Relaxed structures from a DFT study of these cases:
- tricarbonyl(trimethylenemethane)ruthenium adsorbed on a full inhibitor layer of acetic acid (bound by AcOH + OH* → C2H3O2* + H2O; 6.7 per nm²) on amorphous HfO2 with 6.7 OH per nm²
- the reaction [C2H3O2]* + Ru(tmm)(CO)3 → [C2H3O2]Ru(tmm)(CO)2* + CO (Ru(tmm)(CO)3 = tricarbonyl(trimethylenemethane)ruthenium) at a full inhibitor layer of acetic acid (bound by AcOH + OH* → C2H3O2* + H2O; 6.7 per nm²) on amorphous HfO2 with 6.7 OH per nm²
- the reaction Ru(tmm)(CO)3 → Ru(tmm)(CO)2* + CO (Ru(tmm)(CO)3 = tricarbonyl(trimethylenemethane)ruthenium) at a full inhibitor layer of acetic acid (bound by AcOH + OH* → C2H3O2* + H2O; 6.7 per nm²) on amorphous HfO2 with 6.7 OH per nm²
- tricarbonyl(trimethylenemethane)ruthenium adsorbed on a full inhibitor layer of acetic acid (bound by AcOH + OH* → C2H3O2* + H2O; 6.7 per nm²), less one molecule per cell, on amorphous HfO2 with 6.7 OH per nm²
- the reaction O-H* + Ru(tmm)(CO)3 → O-Ru(CO)3(tmm·H)* (Ru(tmm)(CO)3 = tricarbonyl(trimethylenemethane)ruthenium) at a full inhibitor layer of acetic acid (bound by AcOH + OH* → C2H3O2* + H2O; 6.7 per nm²), less one molecule per cell, on amorphous HfO2 with 6.7 OH per nm²
- the reaction [C2H3O2]* + Ru(tmm)(CO)3 → [C2H3O2]Ru(tmm)(CO)2* + CO (Ru(tmm)(CO)3 = tricarbonyl(trimethylenemethane)ruthenium) at a full inhibitor layer of acetic acid (bound by AcOH + OH* → C2H3O2* + H2O; 6.7 per nm²), less one molecule per cell, on amorphous HfO2 with 6.7 OH per nm²
- the reaction Ru(tmm)(CO)3 → Ru(tmm)(CO)2* + CO (Ru(tmm)(CO)3 = tricarbonyl(trimethylenemethane)ruthenium) at a full inhibitor layer of acetic acid (bound by AcOH + OH* → C2H3O2* + H2O; 6.7 per nm²), less one molecule per cell, on amorphous HfO2 with 6.7 OH per nm²

They can include metastable forms and reference structures, such as a clean host or a free molecule. Learned potentials proposed many of the starting structures, and made any amorphous part.

A slab (C21H34Hf28O73Ru), relaxed in r2SCAN+rVV10 with the first 49 atoms held:
157
Lattice="11.0452 0 0 -0.3012 10.8186 0 0 0 32.5" pbc="T T F"
H 3.936 6.808 6
O 4.147 7.473 6.655
H 0.503 1.544 7.021
H 2.618 3.776 7.005
O 1.034 0.885 7.479
O 1.971 3.436 7.627
H 6.892 8.544 7.691
O 1.544 9.102 7.869
O 9.528 8.735 8.066
Hf 3.057 7.979 8.209
H 4.377 10.627 8.22
O 2.018 6.307 8.3
O 4.565 9.685 8.312
O 6.901 8.257 8.61
Hf -0.088 9.996 8.559
O 10.165 4.413 8.75
Hf 2.333 1.742 8.914
O 4.261 1.958 8.916
Hf 1.026 4.792 8.981
H 6.879 6.044 8.958
O 9.872 0.572 9.287
O 6.962 5.309 9.578
O 7.571 2.533 9.751
Hf 8.725 8.243 9.782
O 1.72 0.124 9.932
Hf 5.617 9.168 10.042
O 1.548 3.061 10.13
Hf 8.717 4.309 10.109
O 3.958 7.954 10.117
Hf 5.618 2.347 10.356
O 9.403 6.454 10.389
O 10.53 9.066 10.431
O 5.564 0.263 10.567
Hf 8.797 1.012 10.78
O 7.66 9.826 10.836
O 0.983 5.385 10.872
O 5.046 4.194 10.951
O 6.887 7.56 10.973
O 9.74 2.813 11.216
Hf 6.206 5.764 11.69
O 1.466 8.172 11.661
Hf 0.733 10.249 11.7
Hf -0.152 6.857 11.828
Hf 0.517 3.438 11.92
O 7.726 4.499 11.956
O 4.279 2.079 12.061
O 6.846 1.814 12.203
Hf 3.387 7.977 12.179
O 5.192 9.052 12.168
O 9.958 0.149 12.208
O 0.986 1.481 12.318
O 4.177 6.108 12.354
O 10.29 5.03 12.567
O 2.812 10.178 12.554
Hf 5.178 0.299 12.674
Hf 4.024 3.988 12.681
O 9.402 8.083 12.778
Hf 7.404 8.678 12.773
O 2.141 3.879 13.312
O 6.806 6.806 13.448
O 6.663 10.442 13.529
Hf 7.363 3.126 13.676
O 0.406 9.858 13.69
O 5.606 4.1 13.764
Hf 10.657 1.025 13.909
O 0.446 6.834 13.908
O 10.884 3.087 14.123
O 3.024 8.142 14.227
O 8.729 1.684 14.262
O 4.277 0.495 14.546
Hf 10.256 5.101 14.532
Hf 2.214 10.07 14.639
O 8.256 4.644 14.801
Hf 10.157 8.593 14.88
O 7.967 8.726 14.854
O 1.457 1.109 15.003
Hf 1.698 3.089 15.182
Hf 7.881 0.08 15.251
O 6.491 1.834 15.317
O 9.599 10.551 15.294
Hf 7.442 6.652 15.385
O 9.453 6.726 15.419
Hf 1.919 6.828 15.424
O 0.91 4.954 15.646
O 3.578 5.762 15.741
O 5.701 7.81 15.83
O 1.06 8.653 15.826
O 3.523 2.956 16.069
O 5.703 10.011 16.159
Hf 4.837 1.39 16.297
C 5.358 8.818 16.477
O 6.295 5.309 16.696
O 2.916 10.668 16.665
H 8.268 3.072 17.014
O 0.679 2.733 17.068
O 9.734 8.663 17.076
C 6.524 4.227 17.298
O 8.089 0.437 17.386
Hf 3.712 4.773 17.41
O 7.898 7.411 17.424
H 3.452 8.524 17.36
H 0.569 0.319 17.532
O 5.523 3.487 17.589
O 2.058 6.568 17.574
C 2.656 0.36 17.73
C 7.895 3.824 17.715
H 8.574 4.677 17.717
C 4.493 8.598 17.671
C 8.908 8.087 17.815
H 0.937 9.6 17.949
O 6.025 0.942 18.082
H 4.746 7.639 18.113
C 0.983 3.227 18.181
C 1.03 10.663 18.159
C 7.236 0.676 18.288
O 3.274 1.273 18.292
O 2.036 3.908 18.385
H 4.575 9.417 18.385
O 0.043 6.169 18.474
C 1.163 6.638 18.548
H 7.85 3.371 18.705
H 10.297 2.322 19.019
O 4.334 5.466 19.116
H 1.146 0.092 19.202
C 0.055 2.986 19.329
C 9.096 8.247 19.3
H 6.412 7.134 19.387
H 1.81 8.408 19.533
H 10.084 8.647 19.511
C 7.706 0.661 19.718
H 10.701 3.949 19.652
H 8.341 8.94 19.671
H 8.757 0.393 19.78
C 1.689 7.348 19.768
H 8.964 7.291 19.804
H 2.686 6.959 19.988
H 5.026 7.977 20.125
H 7.544 1.645 20.162
H 0.604 2.555 20.166
C 5.979 7.494 20.318
H 6.794 10.783 20.294
O 4.864 1.688 20.52
C 4.7 2.815 20.47
H 7.316 5.179 20.463
H 1.015 7.236 20.614
H 6.653 8.243 20.746
Ru 4.452 4.644 21.021
C 2.544 4.618 21.207
C 6.626 5.264 21.295
C 5.836 6.437 21.352
O 1.447 4.63 21.521
H 4.099 7.406 22.128
H 6.93 4.754 22.202
C 4.766 6.561 22.257
C 4.566 3.899 22.731
H 4.833 6.188 23.271
O 4.633 3.412 23.768

A slab (C14H28Hf28O70), relaxed in r2SCAN+rVV10 with the first 49 atoms held:
140
Lattice="11.0452 0 0 -0.3012 10.8186 0 0 0 30" pbc="T T F"
H 3.936 6.808 6
O 4.147 7.473 6.655
H 0.503 1.544 7.021
H 2.618 3.776 7.005
O 1.034 0.885 7.479
O 1.971 3.436 7.627
H 6.892 8.544 7.691
O 1.544 9.102 7.87
O 9.528 8.735 8.066
Hf 3.057 7.979 8.209
H 4.377 10.627 8.22
O 2.018 6.307 8.3
O 4.565 9.685 8.312
O 6.901 8.257 8.61
Hf -0.088 9.996 8.559
O 10.165 4.413 8.75
Hf 2.333 1.742 8.914
O 4.261 1.958 8.916
Hf 1.026 4.792 8.981
H 6.879 6.044 8.958
O 9.872 0.572 9.287
O 6.962 5.309 9.578
O 7.571 2.533 9.751
Hf 8.725 8.243 9.782
O 1.72 0.124 9.932
Hf 5.617 9.168 10.042
O 1.548 3.061 10.13
Hf 8.717 4.309 10.109
O 3.958 7.954 10.117
Hf 5.618 2.347 10.356
O 9.403 6.454 10.389
O 10.53 9.066 10.431
O 5.564 0.263 10.567
Hf 8.797 1.012 10.78
O 7.66 9.826 10.836
O 0.983 5.385 10.872
O 5.046 4.194 10.951
O 6.887 7.56 10.973
O 9.74 2.813 11.216
Hf 6.206 5.764 11.69
O 1.466 8.172 11.661
Hf 0.733 10.249 11.7
Hf -0.152 6.857 11.828
Hf 0.517 3.438 11.92
O 7.726 4.499 11.956
O 4.279 2.079 12.061
O 6.846 1.814 12.203
Hf 3.387 7.977 12.179
O 5.192 9.052 12.168
O 9.972 0.175 12.23
O 0.996 1.48 12.312
O 4.177 6.107 12.332
O 10.288 5.018 12.566
O 2.806 10.147 12.562
Hf 5.212 0.306 12.675
Hf 3.992 4.009 12.66
O 9.409 8.099 12.796
Hf 7.411 8.697 12.77
O 2.112 3.826 13.23
O 6.766 6.852 13.461
O 6.695 10.455 13.53
Hf 7.403 3.093 13.657
O 5.629 4.156 13.702
O 0.413 9.897 13.701
O 0.45 6.803 13.911
Hf 10.776 1.061 13.951
O 8.816 1.723 14.198
O -0.065 3.114 14.218
O 2.992 8.049 14.25
O 4.336 0.326 14.545
Hf 10.188 5.083 14.538
Hf 2.225 10.051 14.647
O 8.229 4.638 14.811
Hf 10.13 8.629 14.885
O 7.945 8.773 14.877
O 1.624 1.207 15.018
H 5.755 4.851 14.981
O 6.454 1.813 15.095
Hf 7.95 0.162 15.227
Hf 1.801 3.307 15.241
O 3.113 5.148 15.246
O 9.643 10.584 15.33
Hf 7.413 6.694 15.393
Hf 1.806 6.813 15.438
O 9.429 6.757 15.362
O 0.697 4.986 15.813
O 1.005 8.68 15.791
O 5.892 5.298 15.904
O 3.825 2.899 16.139
O 5.74 8.031 16.134
Hf 4.925 1.233 16.253
O 5.948 10.222 16.474
O 3.074 10.391 16.692
Hf 4.217 4.796 16.903
C 5.752 8.998 16.901
O 8.261 1.239 17.106
O 9.62 8.613 17.155
O 1.189 2.78 17.291
O 3.32 6.744 17.338
O 7.931 7.155 17.42
C 7.543 2.069 17.724
O 1.178 6.903 17.712
C 2.955 0.113 17.799
H 0.881 0.297 17.803
O 6.273 2.012 17.755
C 8.913 7.856 17.855
H 7.765 4.137 18.136
H 1.113 9.492 18.142
O 2.586 4.223 18.242
C 2.321 6.891 18.179
O 3.705 0.977 18.299
H 9.281 3.19 18.266
C 1.647 3.37 18.299
C 5.581 8.858 18.376
C 1.335 10.538 18.35
C 8.211 3.193 18.456
O 5.261 4.917 18.626
H 5.571 7.817 18.687
H 4.663 9.368 18.677
H 6.397 9.391 18.869
C 9.216 7.725 19.32
H 9.998 6.965 19.412
H 1.273 10.783 19.408
H 8.018 3.102 19.528
H 0.233 2.386 19.578
C 2.607 7.038 19.632
C 1.081 3.061 19.651
H 9.617 8.659 19.711
H 3.52 7.603 19.804
C 5.485 5.033 19.916
H 8.339 7.398 19.875
H 2.776 6.037 20.035
H 0.786 3.989 20.143
H 1.755 7.486 20.139
H 5.583 2.898 20.152
H 1.866 2.603 20.256
O 5.855 6.068 20.439
C 5.209 3.769 20.69
H 4.124 3.646 20.754
H 5.622 3.833 21.693

A slab (C21H34Hf28O73Ru), relaxed in r2SCAN+rVV10 with the first 49 atoms held:
157
Lattice="11.0452 0 0 -0.3012 10.8186 0 0 0 32.5" pbc="T T F"
H 3.936 6.808 6
O 4.147 7.473 6.655
H 0.503 1.544 7.021
H 2.618 3.776 7.005
O 1.034 0.885 7.479
O 1.971 3.436 7.627
H 6.892 8.544 7.691
O 1.544 9.102 7.869
O 9.528 8.735 8.066
Hf 3.057 7.979 8.209
H 4.377 10.627 8.22
O 2.018 6.307 8.3
O 4.565 9.685 8.312
O 6.901 8.257 8.61
Hf -0.088 9.996 8.559
O 10.165 4.413 8.75
Hf 2.333 1.742 8.914
O 4.261 1.958 8.916
Hf 1.026 4.792 8.981
H 6.879 6.044 8.958
O 9.872 0.572 9.287
O 6.962 5.309 9.578
O 7.571 2.533 9.751
Hf 8.725 8.243 9.782
O 1.72 0.124 9.932
Hf 5.617 9.168 10.042
O 1.548 3.061 10.13
Hf 8.717 4.309 10.109
O 3.958 7.954 10.117
Hf 5.618 2.347 10.356
O 9.403 6.454 10.389
O 10.53 9.066 10.431
O 5.564 0.263 10.567
Hf 8.797 1.012 10.78
O 7.66 9.826 10.836
O 0.983 5.385 10.872
O 5.046 4.194 10.951
O 6.887 7.56 10.973
O 9.74 2.813 11.216
Hf 6.206 5.764 11.69
O 1.466 8.172 11.661
Hf 0.733 10.249 11.7
Hf -0.152 6.857 11.828
Hf 0.517 3.438 11.92
O 7.726 4.499 11.956
O 4.279 2.079 12.061
O 6.846 1.814 12.203
Hf 3.387 7.977 12.179
O 5.192 9.052 12.168
O 9.995 0.191 12.216
O 1.016 1.5 12.323
O 4.175 6.104 12.34
O 10.282 5.013 12.556
O 2.8 10.141 12.564
Hf 5.219 0.306 12.677
Hf 3.995 3.994 12.658
O 9.397 8.105 12.783
Hf 7.399 8.681 12.774
O 2.126 3.91 13.302
O 6.746 6.837 13.477
O 6.705 10.453 13.503
Hf 7.376 3.086 13.668
O 5.592 4.144 13.749
O 0.408 9.902 13.693
O 0.422 6.807 13.897
Hf 10.778 1.071 13.953
O 8.814 1.729 14.188
O -0.058 3.12 14.226
O 2.999 8.039 14.251
O 4.321 0.315 14.536
Hf 10.16 5.071 14.527
Hf 2.205 10.064 14.65
O 8.201 4.625 14.822
Hf 10.112 8.619 14.867
O 7.918 8.762 14.879
O 1.619 1.209 15.029
O 6.435 1.784 15.055
Hf 7.954 0.148 15.209
H 5.731 4.801 15.153
Hf 1.793 3.326 15.303
O 9.387 6.749 15.323
O 9.64 10.572 15.306
Hf 7.382 6.666 15.415
Hf 1.798 6.824 15.397
O 3.104 5.207 15.563
O 0.652 5.02 15.816
O 0.974 8.669 15.77
O 5.898 5.23 16.063
Hf 4.925 1.198 16.246
O 3.782 2.847 16.18
O 5.763 7.995 16.233
O 5.935 10.203 16.419
O 3.071 10.353 16.689
C 5.806 9.01 16.937
O 8.278 1.185 17.061
Hf 4.25 4.655 17.12
O 9.643 8.557 17.125
O 1.08 2.791 17.278
O 7.983 7.08 17.444
C 7.581 2.1 17.585
H 9.229 3.427 17.562
O 1.786 7.033 17.598
O 6.315 2.023 17.66
C 2.985 0.075 17.809
C 9.02 7.729 17.827
H 0.919 0.334 17.858
O 3.898 6.52 18.017
C 8.298 3.298 18.114
H 7.668 4.183 18.069
H 1.107 9.505 18.158
O 3.775 0.911 18.3
C 1.427 3.456 18.294
O 2.434 4.221 18.306
C 2.759 6.968 18.382
C 5.765 8.973 18.426
C 1.364 10.541 18.38
H 5.622 7.964 18.79
H 6.714 9.38 18.789
H 4.993 9.65 18.797
O 5.161 4.205 18.923
H 10.568 7.172 19.129
H 8.528 3.118 19.167
C 9.52 7.468 19.217
H 1.328 10.77 19.443
H -0.031 2.461 19.507
C 0.584 3.357 19.527
H -0.079 4.228 19.541
H 8.943 6.69 19.71
C 2.621 7.43 19.795
H 9.483 8.391 19.797
O 9.027 0.043 19.937
C 5.307 3.503 19.994
H 1.608 7.757 20.013
H 3.319 8.249 19.982
H 3.615 2.271 20.26
O 6.441 3.171 20.375
H 1.198 3.394 20.424
C 8.236 0.661 20.515
H 2.914 6.614 20.459
H 3.365 3.961 20.713
C 4.071 3.133 20.752
O 6.616 6.834 21.036
C 5.679 6.275 21.316
O 4.531 10.344 21.337
C 5.655 0.334 21.43
Ru 7.068 1.539 21.685
H 4.32 2.87 21.777
H 8.463 3.868 22.526
H 9.65 2.456 22.559
C 8.633 2.809 22.684
H 8.905 0.25 23.359
C 7.907 0.658 23.477
H 6.189 3.584 23.474
C 7.76 2.092 23.553
C 6.404 2.528 23.6
H 7.221 0.041 24.045
H 5.692 1.958 24.185

A slab (C20H34Hf28O72Ru), relaxed in r2SCAN+rVV10 with the first 49 atoms held:
155
Lattice="11.0452 0 0 -0.3012 10.8186 0 0 0 32.5" pbc="T T F"
H 3.936 6.808 6
O 4.147 7.473 6.655
H 0.503 1.544 7.021
H 2.618 3.776 7.005
O 1.034 0.885 7.479
O 1.971 3.436 7.627
H 6.892 8.544 7.691
O 1.544 9.102 7.869
O 9.528 8.735 8.066
Hf 3.057 7.979 8.209
H 4.377 10.627 8.22
O 2.018 6.307 8.3
O 4.565 9.685 8.312
O 6.901 8.257 8.61
Hf -0.088 9.996 8.559
O 10.165 4.413 8.75
Hf 2.333 1.742 8.914
O 4.261 1.958 8.916
Hf 1.026 4.792 8.981
H 6.879 6.044 8.958
O 9.872 0.572 9.287
O 6.962 5.309 9.578
O 7.571 2.533 9.751
Hf 8.725 8.243 9.782
O 1.72 0.124 9.932
Hf 5.617 9.168 10.042
O 1.548 3.061 10.13
Hf 8.717 4.309 10.109
O 3.958 7.954 10.117
Hf 5.618 2.347 10.356
O 9.403 6.454 10.389
O 10.53 9.066 10.431
O 5.564 0.263 10.567
Hf 8.797 1.012 10.78
O 7.66 9.826 10.836
O 0.983 5.385 10.872
O 5.046 4.194 10.951
O 6.887 7.56 10.973
O 9.74 2.813 11.216
Hf 6.206 5.764 11.69
O 1.466 8.172 11.661
Hf 0.733 10.249 11.7
Hf -0.152 6.857 11.828
Hf 0.517 3.438 11.92
O 7.726 4.499 11.956
O 4.279 2.079 12.061
O 6.846 1.814 12.203
Hf 3.387 7.977 12.179
O 5.192 9.052 12.168
O 9.994 0.191 12.216
O 1.016 1.5 12.323
O 4.175 6.104 12.339
O 10.283 5.013 12.555
O 2.802 10.142 12.564
Hf 5.216 0.305 12.678
Hf 3.995 3.993 12.659
O 9.397 8.105 12.784
Hf 7.399 8.682 12.775
O 2.126 3.907 13.301
O 6.747 6.837 13.475
O 6.703 10.453 13.505
Hf 7.376 3.084 13.669
O 5.593 4.143 13.747
O 0.408 9.902 13.693
O 0.423 6.808 13.896
Hf 10.778 1.07 13.954
O 8.814 1.727 14.191
O -0.058 3.12 14.224
O 2.998 8.041 14.251
O 4.32 0.318 14.537
Hf 10.161 5.071 14.526
Hf 2.205 10.064 14.651
O 8.203 4.625 14.82
Hf 10.113 8.619 14.868
O 7.919 8.761 14.881
O 1.618 1.21 15.029
O 6.437 1.785 15.06
H 5.734 4.801 15.144
Hf 7.953 0.146 15.212
Hf 1.794 3.326 15.302
O 9.39 6.749 15.327
O 9.64 10.571 15.306
Hf 7.385 6.667 15.413
Hf 1.797 6.823 15.396
O 3.104 5.208 15.553
O 0.653 5.019 15.814
O 0.973 8.67 15.77
O 5.902 5.23 16.054
Hf 4.924 1.199 16.249
O 3.785 2.85 16.177
O 5.76 7.993 16.228
O 5.929 10.2 16.421
O 3.069 10.356 16.69
C 5.804 9.004 16.936
O 8.272 1.169 17.071
Hf 4.254 4.663 17.112
O 9.642 8.563 17.133
O 1.083 2.796 17.282
O 7.973 7.091 17.44
C 7.58 2.09 17.59
H 9.244 3.397 17.569
O 1.764 7.023 17.602
O 6.313 2.02 17.668
C 2.984 0.077 17.812
C 8.993 7.758 17.837
H 0.919 0.335 17.879
H 7.684 4.18 18.038
O 3.887 6.532 17.992
C 8.303 3.289 18.109
H 1.109 9.502 18.158
O 3.771 0.917 18.299
C 1.433 3.466 18.293
O 2.445 4.225 18.301
C 2.744 6.955 18.376
C 5.767 8.966 18.426
C 1.367 10.536 18.388
H 5.678 7.951 18.797
H 6.686 9.434 18.791
H 4.954 9.596 18.793
O 5.173 4.232 18.913
H 8.512 3.13 19.169
H 10.427 7.07 19.207
C 9.44 7.539 19.254
C 0.588 3.389 19.526
H -0.118 4.225 19.491
H 1.339 10.755 19.454
H 0.014 2.466 19.55
H 8.75 6.897 19.797
C 2.61 7.381 19.801
H 9.553 8.5 19.757
O 9.089 0.132 19.986
C 5.324 3.546 19.993
H 1.594 7.692 20.029
H 3.303 8.2 20.008
H 3.637 2.302 20.245
O 6.457 3.23 20.385
H 1.195 3.503 20.422
H 2.909 6.549 20.441
C 8.278 0.739 20.549
C 4.085 3.165 20.745
H 3.369 3.984 20.703
O 4.549 10.401 21.288
C 5.672 0.39 21.402
Ru 7.076 1.597 21.7
H 4.329 2.895 21.769
H 9.632 2.527 22.646
H 8.434 3.929 22.604
C 8.609 2.869 22.752
H 8.887 0.302 23.399
C 7.884 0.7 23.499
H 6.145 3.613 23.494
C 7.723 2.132 23.59
C 6.362 2.556 23.611
H 7.19 0.07 24.043
H 5.643 1.976 24.176
